Relaxed structures from a DFT study of these cases:
- a layer of atomic O on the Cu(111) surface; 5.9 O atoms/nm²
- subsurface interstitial O under the Cu(111) surface
- inward diffusion of O at the Cu(111) surface
- outward diffusion of O at the Cu(111) surface
- the transition state for diffusion of O into the Cu(111) surface

They can include metastable forms, forms that only their symmetry keeps from distorting, and reference structures, such as a clean host or a free molecule. Many lattices were held, and may come from another functional. Learned potentials proposed many of the starting structures, and made any amorphous part.

A slab (54 Cu and 3 O atoms), relaxed in rev-vdW-DF2 with the first 18 atoms held:
57
Lattice="7.6515 0 0 -3.8258 6.6264 0 0 0 23.9" pbc="T T F"
Cu 0 0 5.5
Cu 2.55 0 5.5
Cu 5.101 0 5.5
Cu -1.275 2.209 5.5
Cu 1.275 2.209 5.5
Cu 3.826 2.209 5.5
Cu -2.55 4.418 5.5
Cu 0 4.418 5.5
Cu 2.55 4.418 5.5
Cu 0 1.472 7.583
Cu 2.551 1.472 7.583
Cu 5.101 1.472 7.583
Cu -1.275 3.681 7.583
Cu 1.275 3.681 7.583
Cu 3.826 3.681 7.583
Cu -2.551 5.89 7.583
Cu 0 5.89 7.583
Cu 2.55 5.89 7.583
Cu 1.279 0.731 9.661
Cu 3.824 0.737 9.669
Cu 6.383 0.73 9.665
Cu 0.002 2.947 9.651
Cu 2.561 2.954 9.665
Cu 5.097 2.957 9.665
Cu -1.279 5.16 9.661
Cu 1.286 5.16 9.664
Cu 3.831 5.157 9.676
Cu 1.352 2.166 11.685
Cu 6.297 2.163 11.693
Cu 0.001 4.507 11.684
Cu 2.553 0.002 11.792
Cu 5.101 0.001 11.78
Cu 3.826 2.211 11.78
Cu 2.573 4.432 11.789
Cu 5.092 4.426 11.785
Cu 3.828 6.616 11.783
O 0.002 2.95 13.016
Cu 2.556 1.486 13.897
Cu 5.092 1.47 13.891
Cu 3.836 3.652 13.926
Cu -2.544 5.896 13.896
Cu 0.013 5.893 13.897
Cu 2.529 5.916 13.925
Cu -0.005 1.313 14.029
Cu -1.417 3.761 14.035
Cu 1.441 3.78 14.003
Cu 3.801 0.728 15.904
Cu 3.841 5.165 15.913
Cu 1.29 0.716 16.011
Cu -1.292 5.188 16.012
Cu 6.387 0.677 16.057
Cu 2.547 2.875 16.059
Cu 5.053 2.988 16.06
Cu 1.205 5.195 16.057
Cu -0.004 2.949 17.128
O 6.083 2.04 17.32
O 1.563 3.854 17.338

A slab (54 Cu and 3 O atoms), relaxed in rev-vdW-DF2 with the first 18 atoms held:
57
Lattice="7.6515 0 0 -3.8258 6.6264 0 0 0 23.9" pbc="T T F"
Cu 0 0 5.5
Cu 2.55 0 5.5
Cu 5.101 0 5.5
Cu -1.275 2.209 5.5
Cu 1.275 2.209 5.5
Cu 3.826 2.209 5.5
Cu -2.55 4.418 5.5
Cu 0 4.418 5.5
Cu 2.55 4.418 5.5
Cu 0 1.472 7.583
Cu 2.551 1.472 7.583
Cu 5.101 1.472 7.583
Cu -1.275 3.681 7.583
Cu 1.275 3.681 7.583
Cu 3.826 3.681 7.583
Cu -2.551 5.89 7.583
Cu 0 5.89 7.583
Cu 2.55 5.89 7.583
Cu 1.277 0.733 9.665
Cu 3.823 0.735 9.669
Cu 6.376 0.731 9.663
Cu 0 2.946 9.666
Cu 2.555 2.945 9.666
Cu 5.095 2.949 9.662
Cu -1.277 5.157 9.665
Cu 1.277 5.158 9.667
Cu 3.826 5.154 9.672
Cu 1.283 2.209 11.743
Cu 6.372 2.207 11.734
Cu 0.003 4.424 11.743
Cu 2.556 0.002 11.77
Cu 5.103 0.003 11.758
Cu 3.83 2.209 11.758
Cu 2.558 4.421 11.765
Cu 5.099 4.417 11.752
Cu 3.826 6.624 11.752
Cu -0.005 1.394 13.798
Cu -1.344 3.716 13.8
Cu 1.344 3.719 13.81
Cu -2.549 5.889 13.832
Cu 2.565 1.486 13.85
Cu 5.097 1.47 13.85
Cu 3.832 3.654 13.88
Cu 0.021 5.893 13.851
Cu 2.532 5.906 13.88
O -0.007 2.938 14.975
Cu 1.288 0.709 15.913
Cu 3.807 0.725 15.868
Cu -1.294 5.182 15.914
Cu 3.851 5.166 15.868
Cu 6.379 0.673 16
Cu 2.591 2.905 16.019
Cu 5.052 2.976 16.002
Cu 1.261 5.205 16.019
Cu -0.012 2.936 17.155
O 6.058 2.021 17.286
O 1.566 3.847 17.299
